Relaxed crystal structures

RbCr(C2O4)2·2H2O (C2/m), relaxed in r2SCAN+U:
{"group": "C2/m", "cell": {"a": 6.642, "b": 7.225, "c": 10.216, "beta": 91.6}, "sites": [["Rb", "2a", 0, 0, 0], ["Cr", "2d", 0, 0.5, 0.5], ["H", "8j", 0.1518, 0.1122, 0.4027], ["C", "8j", 0.1288, 0.3923, 0.2542], ["O", "4i", 0.2105, 0, 0.4442], ["O", "8j", 0.0641, 0.3206, 0.3622], ["O", "8j", 0.188, 0.3049, 0.1612]]}

Rb3CrO(CO3)2 (P2/m), relaxed in r2SCAN+U:
{"group": "P2/m", "cell": {"a": 6.359, "b": 3.803, "c": 9.02, "beta": 96.73}, "sites": [["Cr", "1a", 0, 0, 0], ["O", "1b", 0, 0.5, 0], ["Rb", "1f", 0, 0.5, 0.5], ["Rb", "2n", 0.392, 0.5, 0.1806], ["C", "2m", 0.8164, 0, 0.2227], ["O", "2m", 0.7176, 0, 0.3363], ["O", "2m", 0.0231, 0, 0.2321], ["O", "2m", 0.7179, 0, 0.0879]]}

Rb4CrO(CO3)2(HCO3) (Pm), relaxed in r2SCAN+U:
{"group": "Pm", "cell": {"a": 5.506, "b": 3.751, "c": 13.773, "beta": 96.14}, "sites": [["Cr", "1a", 0, 0, 0], ["O", "1b", -0.0018, 0.5, -0.0001], ["Rb", "1b", 0.4993, 0.5, -0.0047], ["Rb", "1b", 0.5579, 0.5, 0.2519], ["Rb", "1b", 0.4378, 0.5, 0.7345], ["Rb", "1b", 0.1226, 0.5, 0.4365], ["C", "1a", 0.0276, 0, 0.179], ["O", "1a", 0.2198, 0, 0.1314], ["O", "1a", 0.8183, 0, 0.1247], ["O", "1a", 0.0418, 0, 0.2711], ["C", "1a", 0.9837, 0, 0.8214], ["O", "1a", 0.7857, 0, 0.8645], ["O", "1a", 0.1882, 0, 0.8787], ["O", "1a", 0.9862, 0, 0.7297], ["C", "1a", 0.6047, 0, 0.5104], ["O", "1a", 0.845, 0, 0.5459], ["O", "1a", 0.4471, 0, 0.57], ["O", "1a", 0.5639, 0, 0.4187], ["H", "1a", 0.8663, 0, 0.6188]]}

Rb3CrO(CO3)2 (Cmmm), relaxed in r2SCAN+U:
{"group": "Cmmm", "cell": {"a": 5.494, "b": 18.978, "c": 3.752}, "sites": [["Cr", "2a", 0, 0, 0], ["O", "2d", 0, 0, 0.5], ["Rb", "2c", 0.5, 0, 0.5], ["Rb", "4j", 0, 0.3151, 0.5], ["C", "4i", 0, 0.1293, 0], ["O", "4i", 0, 0.1959, 0], ["O", "8p", 0.2005, 0.0925, 0]]}

Rb3CrO(CO3)2 (Cmmm), relaxed in PBE+U:
{"group": "Cmmm", "cell": {"a": 5.594, "b": 19.261, "c": 3.812}, "sites": [["Cr", "2a", 0, 0, 0], ["O", "2d", 0, 0, 0.5], ["Rb", "2c", 0.5, 0, 0.5], ["Rb", "4j", 0, 0.3149, 0.5], ["C", "4i", 0, 0.1292, 0], ["O", "4i", 0, 0.1952, 0], ["O", "8p", 0.1981, 0.0926, 0]]}

K3CrO(CO3)2 (Cmmm), relaxed in r2SCAN+U:
{"group": "Cmmm", "cell": {"a": 5.282, "b": 18.417, "c": 3.71}, "sites": [["Cr", "2a", 0, 0, 0], ["O", "2d", 0, 0, 0.5], ["K", "2c", 0.5, 0, 0.5], ["K", "4j", 0, 0.3154, 0.5], ["C", "4i", 0, 0.1328, 0], ["O", "4i", 0, 0.2012, 0], ["O", "8p", 0.2089, 0.0949, 0]]}

RbCr(CO3)(OH)2 (Cmcm), relaxed in r2SCAN+U:
{"group": "Cmcm", "cell": {"a": 6.382, "b": 12.406, "c": 5.892}, "sites": [["Cr", "4a", 0, 0, 0], ["Rb", "4c", 0, 0.6585, 0.25], ["C", "4c", 0, 0.2092, 0.25], ["O", "4c", 0, 0.3112, 0.25], ["O", "8f", 0, 0.1575, 0.0585], ["O", "8g", 0.2072, 0.9826, 0.25], ["H", "8g", 0.2836, 0.9147, 0.25]]}
